Relaxed structures: amorphous Lu0.7Al0.3O0.91N0.39 on 4H-SiC

The learned potential PET-MAD made the insulator by melting and quenching. DFT then relaxed each cell, the stacks only partly.

A cell of the glass alone (Al14Lu32N18O42), relaxed in r2SCAN:
106
Lattice="11.3151 -0.1031 -0.246 -0.1031 11.4202 -0.0667 -0.246 -0.0667 11.4963" pbc="T T T"
Al 2.475 8.78 -0.018
O 2.272 10.571 -0.034
N 7.506 8.373 0.1
Lu 3.444 4.274 0.197
Lu 8.243 10.632 0.272
O 4.242 0.9 0.517
Lu 0.133 3.458 0.506
O 10.316 5.29 0.529
N 4.202 8.508 0.611
N 7.347 3.738 0.748
Al 8.45 2.142 0.921
O 0.151 1.177 0.979
N 1.159 8.152 1.27
Al 8.931 4.62 1.426
Lu 0.012 10.144 1.384
Lu 4.928 10.353 1.442
N 2.054 3.291 1.582
Lu 2.521 1.222 1.733
O 9.803 3.002 1.661
O 7.628 0.848 1.815
O 4.179 5.184 1.952
Lu 7.842 8.085 2.146
Lu 4.11 7.345 2.449
N 9.477 9.726 2.413
Lu 6.194 4.673 2.553
O 6.608 9.79 2.645
O 1.194 11.345 2.815
Al 1.053 7.709 3.008
N 8.542 5.437 3.05
Lu -0.081 1.855 3.205
Lu 2.333 4.563 3.344
N 6.085 6.888 3.288
O 3.978 9.458 3.356
Lu 8.139 11.22 3.549
O 3.648 1.21 3.659
O 2.37 6.705 3.669
O 11.036 6.8 3.664
Al 10.286 5.178 3.933
O 9.595 1.343 4.059
N 0.325 3.987 4.068
O 5.691 3.455 4.217
O 1.06 9.012 4.272
Al 7.559 6.408 4.374
Lu 10.123 8.832 4.397
Lu 2.423 10.827 4.465
O 8.146 8.051 4.647
Lu 5.762 8.998 4.589
Al 4.285 2.429 4.804
O 1.042 1.331 5.177
N 2.959 3.721 5.318
O 6.801 10.825 5.325
Al 1.159 3.121 5.549
O 9.584 10.512 5.485
O 9.73 5.189 5.605
Lu 1.263 7.363 5.777
Lu 10.412 1.07 6.023
O 7.211 5.759 5.982
O 4.186 10.356 5.985
Lu 6.642 3.47 6.21
Al 5.6 0.09 6.417
N 5.09 1.812 6.358
O 8.566 2.429 6.435
O 5.313 7.759 6.353
O 10.804 7.481 6.533
Al 9.73 3.794 6.637
Al 3.489 4.796 6.74
N 0.038 3.123 6.999
O 2.824 6.477 7.025
O 1.635 9.091 7.018
Lu 8.253 10.429 7.134
Al 6.045 6.394 7.213
Lu 9.015 6.466 7.35
Lu 3.693 8.761 7.312
N 5.187 4.731 7.482
O 8.95 8.712 7.93
O 6.306 11.032 7.906
O 9.663 0.462 8.091
O 8.875 4.4 8.07
O 2.705 4.043 8.185
Lu 4.28 2.466 8.357
Lu 0.05 8.709 8.558
N 6.923 6.719 8.841
Lu 8.588 2.281 8.871
O 6.466 2.638 8.973
Lu 0.903 3.157 8.959
O 4.615 9.106 9.128
Lu 2.649 6.086 9.222
O 10.242 6.852 9.27
Al 5.361 10.651 9.314
O 4.266 0.506 9.384
Lu 6.12 4.744 9.621
N 1.55 1.329 9.775
O 10.455 2.751 9.866
N 1.634 7.838 9.92
Lu 8.588 8.038 9.923
Lu 10.707 0.477 10.159
O 4.369 5.866 10.42
Al 2.874 0.383 10.519
O 4.503 3.183 10.45
O 1.369 4.877 10.604
Lu 5.411 7.792 10.607
N 9.927 9.823 10.664
N 8.32 1.173 10.812
Lu 5.931 1.683 11.034
O 5.945 10.777 10.959
Lu 0.118 6.635 11.211

A cell of the glass alone (Al14Lu32N18O42), relaxed in r2SCAN:
106
Lattice="11.2565 -0.0135 0.0838 -0.0135 11.1961 0.0234 0.0838 0.0234 11.6166" pbc="T T T"
N 8.874 2.093 0.472
Lu 7.427 4.004 0.556
O 2.845 6.987 0.562
O 1.922 9.626 0.565
O 3.246 3.988 0.762
N 4.581 9.334 0.784
O 8.888 7.221 1.083
O 7.134 10.758 1.133
Lu 9.065 9.27 1.199
N 0.392 0.871 1.306
O 6.17 2.36 1.343
Lu 10.256 5.559 1.322
Al 7.579 1.23 1.382
N 3.702 1.053 1.517
O 0.128 3.7 1.539
Lu 4.567 6.041 1.52
Al 10.353 2.182 1.597
Lu 2.007 2.404 1.631
Al 3.214 10.483 1.639
Lu 1.519 7.885 2.383
O 10.844 8.995 2.533
Lu 6.065 9.157 2.541
O 8.078 4.447 2.556
O 6.104 7.06 2.614
Lu 5.187 1.342 3.131
O 7.561 1.338 3.168
N 2.27 10.031 3.168
Lu 0.35 10.854 3.163
N 11.214 6.199 3.292
O 8.268 9.452 3.3
N 9.984 2.395 3.437
O 4.348 5.107 3.46
Al 8.243 2.997 3.636
O 2.007 2.902 3.658
O 3.03 7.515 3.831
Lu 0.248 4.092 3.865
Lu 9.939 7.791 4.116
Lu 6.866 5.7 4.17
N 5.917 10.654 4.154
Al 7.798 10.959 4.186
Al 3.39 3.866 4.296
N 4.43 2.481 4.802
Al 3.706 6.371 4.967
O 0.447 0.652 5.083
Al 10.189 1.593 5.081
N 7.381 3.628 5.144
Lu 2.477 9.194 5.204
O 8.485 6.542 5.405
N 0.229 8.538 5.429
N 9 0.237 5.511
N 2.46 5.006 5.469
O 5.403 6.454 5.526
Lu 2.485 1.338 5.71
Al 5.891 2.813 5.934
O 10.623 3.163 5.865
O 3.629 10.802 5.918
Al 5.344 10.847 5.895
Lu 1.015 6.582 6.28
Lu 9.035 4.308 6.534
N 3.124 7.581 6.66
Lu 10.823 10.266 6.704
N 5.991 1.165 6.804
O 6.129 9.587 6.938
Lu 5.449 7.59 7.239
O 10.463 5.809 7.284
O 5.321 3.813 7.396
O 1.491 11.054 7.391
Lu 7.686 11.156 7.353
Lu 3.166 4.429 7.545
Lu 8.911 7.324 7.501
N 2.645 2.375 7.569
O 8.958 9.379 7.585
Lu 4.634 1.848 8.395
O 9.058 3.729 8.536
O 7.128 6.588 8.472
Al 2.905 7.316 8.474
O 10.06 0.808 8.643
O 1.685 5.989 8.601
O 0.136 9.244 8.568
Lu 0.85 1.755 8.698
O 4.377 6.397 8.818
Al 1.686 10.11 8.864
Lu 5.854 4.874 9.297
O 7.615 0.217 9.523
Lu 10.546 5.056 9.456
O 9.738 7.204 9.549
Lu 9.397 10.05 9.61
O 3.949 3.776 9.736
N 2.625 8.686 9.654
Lu 8.585 2.104 9.857
O 0.782 3.559 9.872
O 1.466 0.23 10.059
O 4.793 0.739 10.192
O 6.638 3.073 10.283
Lu 0.338 8.007 10.319
Lu 2.237 4.915 10.762
Lu 7.969 6.92 10.807
O 7.771 9.003 10.802
Lu 6.104 10.402 10.942
O 9.075 4.966 11.114
O 0.419 6.067 11.249
N 10.634 9.697 11.329
Al 3.275 8.618 11.4
Lu 4.696 2.417 11.477
O 6.154 5.639 11.486
Al 0.737 10.854 11.625

A cell of the glass alone (Al14Lu32N18O42), relaxed in r2SCAN:
106
Lattice="11.7523 0.2429 -0.0404 0.2429 11.2865 0.0579 -0.0404 0.0579 11.1928" pbc="T T T"
Lu 8.571 3.206 0.093
Lu 11.64 4.353 0.127
O 4.847 6.985 0.057
Al 3.658 8.311 0.069
Lu 2.731 11.213 0.08
Lu 7.055 6.917 0.404
N 2.075 7.387 0.373
O 6.512 3.079 0.679
Lu 3.346 5.539 0.718
O 1.548 3.029 1.141
O 10.395 2.945 1.412
O 8.198 5.211 1.369
O 10.853 8.108 1.389
O 3.988 9.529 1.381
Al 5.255 10.915 1.448
O 1.037 11.201 1.457
Al 0.815 7.036 1.716
O 3.679 0.907 1.758
Al 3.141 2.657 1.883
O 11.566 5.678 1.862
Lu 11.009 10.205 1.862
O 8.947 10.855 1.948
O 4.251 3.991 1.989
Lu 0.647 1.621 2.536
Lu 6.475 4.179 2.475
O 7.719 7.848 2.471
O 2.231 5.85 2.653
Lu 9.533 6.362 2.728
O 5.509 6.165 2.86
O 1.11 8.425 2.905
Al 9.711 2.877 3.039
N 5.944 11.138 3.113
O 8.008 2.68 3.34
Lu 3.175 8.742 3.348
Lu 7.684 9.859 3.266
Al 3.918 0.718 3.583
N 2.539 2.293 3.627
O 10.643 1.517 3.684
Al 6.734 7.051 3.753
O 10.099 4.338 3.92
Lu 0.448 4.872 3.948
Lu 3.831 5.299 4.053
O 10.662 9.786 4.126
O 7.909 5.86 4.178
O 11.1 6.966 4.316
Al 11.909 8.553 4.345
O 3.258 10.589 4.275
Lu 6.619 1.339 4.466
O 5.924 3.712 4.678
N 3.848 7.352 4.863
O 6.726 8.296 5.01
O 8.178 10.875 5.129
Lu 9.944 0.242 5.168
N 4.494 1.262 5.309
Lu 8.103 4.128 5.301
O 1.867 5.543 5.379
Al 2.614 2.327 5.496
O 0.645 3.036 5.608
N 1.141 8.544 5.899
Al 2.363 7.162 5.98
Al 3.619 11.161 5.953
O 7.525 2.056 6.318
N 1.955 0.824 6.545
Lu 7.958 9.148 6.526
Lu 5.04 7.876 6.651
Al 0.327 1.66 6.843
Lu 5.364 2.679 6.831
N 3.277 3.548 6.991
O 4.081 9.889 7.047
Lu 1.201 4.415 7.138
Lu 11.18 8.036 7.102
N 10.523 0.957 7.166
O 5.71 5.948 7.268
N 8.409 4.439 7.412
O 11.64 6.149 7.765
N 2.906 7.126 7.789
N 9.212 7.996 7.903
Lu 2.154 9.441 7.94
N 6.526 8.956 8.007
Lu 8.865 2.341 8.059
O 4.808 1.148 8.277
O 0.664 2.703 8.275
Al 6.915 5.113 8.286
Lu 3.987 5.195 8.355
Lu 2.636 1.84 8.589
Lu 9.666 5.649 8.733
O 5.728 3.823 8.797
N 0.218 8.798 8.893
Al 7.714 7.98 9.046
Lu 5.282 10.396 8.998
Lu 11.394 11.152 9.157
O 1.662 11.36 9.381
N 7.588 6.183 9.599
Lu 1.305 6.822 9.557
N 7.996 1.587 9.888
O 10.014 3.851 9.886
O 3.496 9.497 9.901
O 2.496 5.006 9.96
Lu 5.667 2.017 10.264
O 11.179 6.349 10.369
Lu 10.271 8.38 10.483
O 3.382 1.821 10.562
N 8.112 8.697 10.706
O 10.437 10.508 10.908
N 5.938 11.132 11.014
Lu 8.177 10.914 11.109

A cell of the glass alone (Al14Lu32N18O42), relaxed in r2SCAN:
106
Lattice="11.2538 -0.1667 0.0439 -0.1667 11.3937 0.3789 0.0439 0.3789 11.3631" pbc="T T T"
Lu 0.937 1.65 0.226
Al 7.262 2.502 0.292
O 5.556 2.924 0.351
Lu 9.336 4.494 0.455
O 0.845 6.023 0.801
O 8.295 6.324 0.766
O 4.377 10.554 0.826
O 10.607 0.31 1.108
Al 2.422 10.43 1.059
O 8.492 2.775 1.494
N 2.097 3.095 1.52
Lu 4.159 3.956 1.607
Lu 4.417 7.644 1.588
N 8.615 9.29 1.621
Lu 8.516 0.284 1.734
N 2.536 8.716 1.847
O 2.193 0.172 1.995
Lu 9.814 7.171 2.156
O 10.044 4.991 2.438
Lu 0.93 4.644 2.629
Al 2.639 1.732 2.695
O 4.386 1.886 2.74
N 4.462 5.809 2.672
Lu 4.8 10.594 2.96
N 6.721 0.131 3.139
Al 7.566 8.834 3.144
N 5.716 8.516 3.211
O 6.863 3.846 3.496
Lu 9.115 3.335 3.555
Lu 6.477 5.899 3.63
O 0.01 3.079 3.748
O 8.291 7.2 3.681
O 11.113 7.765 3.749
Lu 1.71 8.914 3.908
Lu 6.008 2.032 4.066
N 9.011 1.167 4.169
Lu 11.158 0.671 4.293
O 2.326 4.766 4.31
Al 3.649 5.913 4.318
O 2.11 1.63 4.371
O 8.239 9.571 4.655
O 3.733 10.153 4.734
Al 7.646 11.201 4.974
O 2.819 7.367 5.116
Lu 4.824 8.388 5.346
N 5.244 6.082 5.423
Lu 9.697 8.098 5.372
N 0.845 10.403 5.421
Lu 1.226 3.257 5.638
O 8.871 3.808 5.635
O 5.001 2.334 5.934
Lu 2.662 11.489 6.029
O 0.136 5.119 6.126
N 7.215 0.217 6.307
N 10.985 1.471 6.327
Lu 8.918 1.835 6.376
Al 9.731 4.874 6.73
O 8.984 6.498 6.74
Lu 4.844 4.357 6.784
Lu 1.638 6.264 6.904
O 0.238 7.93 6.864
Al 0.874 9.56 7.036
O 2.651 4.184 7.126
O 9.281 9.202 7.224
O 5.733 8.588 7.265
Lu 6.83 6.628 7.462
O 2.655 9.579 7.535
N 2.189 1.217 7.603
Lu 5.866 1.404 7.637
Al 0.253 0.862 7.823
N 6.718 4.525 7.881
Lu 7.461 9.825 7.945
Al 2.773 2.795 8.344
O 7.851 1.991 8.44
N 9.817 4.198 8.443
O 4.716 6.143 8.38
O 0.31 10.454 8.492
Lu 9.985 7.739 8.58
Lu 3.66 7.936 8.681
Al 8.078 3.793 8.754
N 4.519 2.86 8.962
O 7.868 7.719 9.061
N 1.737 6.933 9.199
Al 10.885 3.1 9.414
O 1.462 3.322 9.424
Lu 2.302 10.959 9.389
N 10.502 1.232 9.472
O 5.011 11.26 9.501
Al 8.55 0.91 9.696
Lu 5.431 4.677 9.829
O 8.348 10.514 9.855
O 3.361 9.202 10.336
O 7.708 4.145 10.47
Lu 1.806 5.175 10.616
O 2.769 0.961 10.746
Lu 4.848 1.523 10.721
O 10.362 8.357 10.75
Al 4.89 10.017 10.75
O 11.02 3.721 11.106
Lu 1.304 8.21 11.136
Lu 7.89 8.473 11.135
N 7.459 1.168 11.161
O 3.846 5.422 11.156
O 5.787 8.627 11.213
O 1.092 10.413 11.274
Lu 10.249 10.542 11.293

A cell of the glass alone (Al14Lu32N18O42), relaxed in r2SCAN:
106
Lattice="10.9932 0.1647 0.0173 0.1647 11.4978 0.1678 0.0173 0.1678 11.3641" pbc="T T T"
O 8.064 0.88 0.252
Al 6.451 1.797 0.295
Lu 9.256 2.89 0.314
N 5.686 9.639 0.434
O 8.976 9.686 0.402
Lu 1.353 9.288 0.528
O 10.968 7.817 0.672
O 3.222 2.625 0.924
N 8.466 6.958 1.029
O 0.279 2.037 1.069
Lu 10.477 5.675 1.153
Lu 3.812 4.768 1.276
Lu 7.275 10.582 1.542
N 5.565 6.126 1.619
N 1.546 4.769 1.677
Al 1.63 2.898 1.807
O 6.073 0.973 1.863
Lu 4.557 8.264 1.969
N 9.104 4.311 2.213
O 0.328 9.933 2.275
O 2.97 10.193 2.308
Lu 9.727 8.672 2.478
Lu 0.144 0.477 2.601
Lu 7.544 5.832 2.77
O 3.015 7.613 3.32
O 5.705 9.778 3.26
O 8.48 10.136 3.301
Lu 4.381 11.459 3.291
N 1.821 1.92 3.402
O 9.396 1.39 3.45
Lu 7.237 1.711 3.624
O 3.595 4.433 3.573
Lu 1.793 5.95 3.651
O 0.252 7.662 3.806
Lu 9.976 3.445 4.03
Lu 1.86 9.344 3.995
Al 3.358 2.731 4.062
N 4.92 1.848 4.224
O 8.108 7.403 4.27
O 10.997 5.234 4.805
Lu 7.079 9.695 4.844
O 0.497 11.044 4.775
O 8.109 3.266 4.941
O 6.533 5.351 5.118
O 3.28 10.771 5.105
N 7.152 0.316 5.304
Lu 1.57 0.975 5.494
Lu 10.098 7.285 5.541
Lu 4.468 4.769 5.604
Al 7.122 6.885 5.716
O 2.599 5.975 5.765
Lu 9.568 11.378 5.782
Al 5.649 1.347 5.852
O 2.851 3.007 5.863
O 10.901 2.472 6.024
Al 7.289 4.043 6.263
N 9.423 9.287 6.419
Lu 1.066 4.282 6.493
N 6.158 8.254 6.525
O 5.796 3.074 6.582
O 1.753 8.84 6.691
O 8.457 6.609 6.842
Al 2.113 7.122 7.063
N 4.712 0.591 7.184
Lu 3.625 10.298 7.196
O 0.391 6.52 7.267
O 5.172 5.644 7.423
O 2.054 0.367 7.56
N 8.218 4.119 7.843
Lu 3.583 2.342 7.885
Lu 9.618 2.406 7.889
Al 5.213 7.354 7.858
Lu 8.033 8.546 7.902
O 10.305 11.557 7.892
O 2.46 4.538 8.125
Lu 10.995 9.389 8.058
O 11.02 4.028 8.33
N 3.398 7.271 8.361
Lu 9.651 5.722 8.557
O 7.751 1.353 8.712
Al 3.927 5.276 8.729
Lu 6.126 11.681 8.989
Lu 6.659 3.24 9.094
O 4.649 3.733 9.091
N 9.565 7.907 9.316
O 4.686 9.968 9.3
Lu 1.04 0.558 9.401
O 7.444 10.004 9.383
O 2.33 2.285 9.743
N 5.82 7.359 9.691
O 10.244 1.792 9.91
Lu 1.392 4.178 9.982
O 0.371 10.176 10.084
Lu 9.165 11.417 10.135
Al 3.78 7.387 10.164
Al 6.137 9.086 10.205
N 5.225 1.406 10.41
O 3.374 5.628 10.508
O 10.309 4.862 10.682
Al 3.516 1.655 10.952
Al 4.068 10.187 11.017
Al 9.411 8.221 11.111
O 2.856 11.499 11.074
N 7.091 3.706 11.207
Lu 6.842 6.035 11.262
N 3.256 8.546 11.412

A cell of the glass alone (Al14Lu32N18O42), relaxed in r2SCAN:
106
Lattice="11.0516 0.1249 0.1391 0.1249 11.3948 -0.149 0.1391 -0.149 11.2928" pbc="T T T"
Lu 9.028 5.991 0.092
O 7.424 4.484 0.337
N 4.844 10.89 0.311
O 10.73 4.726 0.417
Lu 2.219 6.995 0.363
Al 8.64 9.533 0.376
Lu 5.279 5.263 0.837
Al 6.378 0.099 1.25
O 1.051 1.164 1.167
N 8.359 7.893 1.152
Lu 2.6 10.959 1.237
O 6.328 1.879 1.371
O 9.967 10.27 1.388
O 9.288 1.514 1.482
Lu 5.107 8.783 1.526
Al 4.614 2.348 1.598
O 2.976 8.757 1.563
O 0.536 7.285 1.871
Lu 8.074 3.155 2.014
O 1.61 3.491 2.011
Lu 0.269 5.12 2.269
N 5.723 6.777 2.324
N 7.458 10.805 2.514
Al 8.994 0.157 2.573
N 4.559 3.964 2.563
O 8.595 5.541 2.6
Al 7.513 7.029 2.584
Lu 9.97 8.525 2.72
O 4.119 1.289 2.966
Lu 0.495 1.82 3.124
Al 2.816 3.977 3.181
O 10.006 3.529 3.341
O 2.35 5.703 3.276
O 4.968 9.619 3.418
Lu 1.928 8.557 3.462
N 1.882 10.808 3.543
O 10.033 0.553 3.901
O 7.31 3.084 4.001
Al 9.221 4.895 4.142
Lu 4.447 6.238 4.099
N 8.079 7.841 4.186
Lu 3.836 11.175 4.337
Lu 6.862 10.058 4.445
Lu 5.25 2.756 4.475
O 1.731 3.273 4.491
O 10.702 5.772 4.513
N 11.062 8.781 4.795
N 2.991 7.606 5.199
O 3.907 4.439 5.304
Lu 1.449 5.442 5.365
Al 9.389 8.449 5.496
Lu 11.032 11.161 5.54
O 8.332 5.062 5.646
Al 7.547 6.718 5.641
O 8.85 10.094 5.599
O 6.938 0.628 5.845
O 4.018 1.471 5.798
O 5.805 6.565 5.86
Lu 8.051 2.723 6.019
O 5.153 10.168 6.052
Lu 2.367 2.659 6.5
Lu 1.361 8.373 6.49
N 9.493 1.212 6.726
O 6.095 3.023 6.691
Al 8.379 11.338 6.695
O 1.196 0.984 6.829
Lu 4.513 8.27 6.779
N 8.668 7.496 6.88
O 0.616 4.024 7.216
Lu 4.932 4.677 7.243
O 0.704 6.56 7.2
Lu 5.337 0.77 7.389
O 0.351 9.937 7.543
Lu 9.727 5.631 7.555
O 2.847 9.034 7.976
O 8.816 3.7 8.062
O 3.793 6.434 8.129
Lu 10.48 2.261 8.246
N 3.338 3.559 8.24
O 7.813 10.57 8.183
Lu 1.876 -0.073 8.589
Lu 1.98 5.366 8.724
Lu 8.005 8.348 8.722
O 5.817 8.062 8.763
N 3.984 -0.007 8.967
O 8.896 6.35 9.389
Al 5.002 6.593 9.445
Lu 0.504 8.775 9.41
N 6.362 1.477 9.468
Lu 7.33 3.416 9.614
N 5.636 4.848 9.586
Al 7.755 0.323 9.71
O 0.867 1.554 9.725
O 9.241 1.263 9.831
Lu 3.989 9.496 9.817
Al 4.087 3.733 9.915
O 1.154 6.921 10.005
O 9.556 9.15 10.1
Al 4.827 0.848 10.356
N 1.746 10.138 10.506
N 2.933 4.893 10.844
O 4.509 7.332 10.984
O 7.744 10.726 11.062
N 4.004 2.307 11.19
Lu 1.716 2.933 11.248
Lu 10.728 0.421 11.262
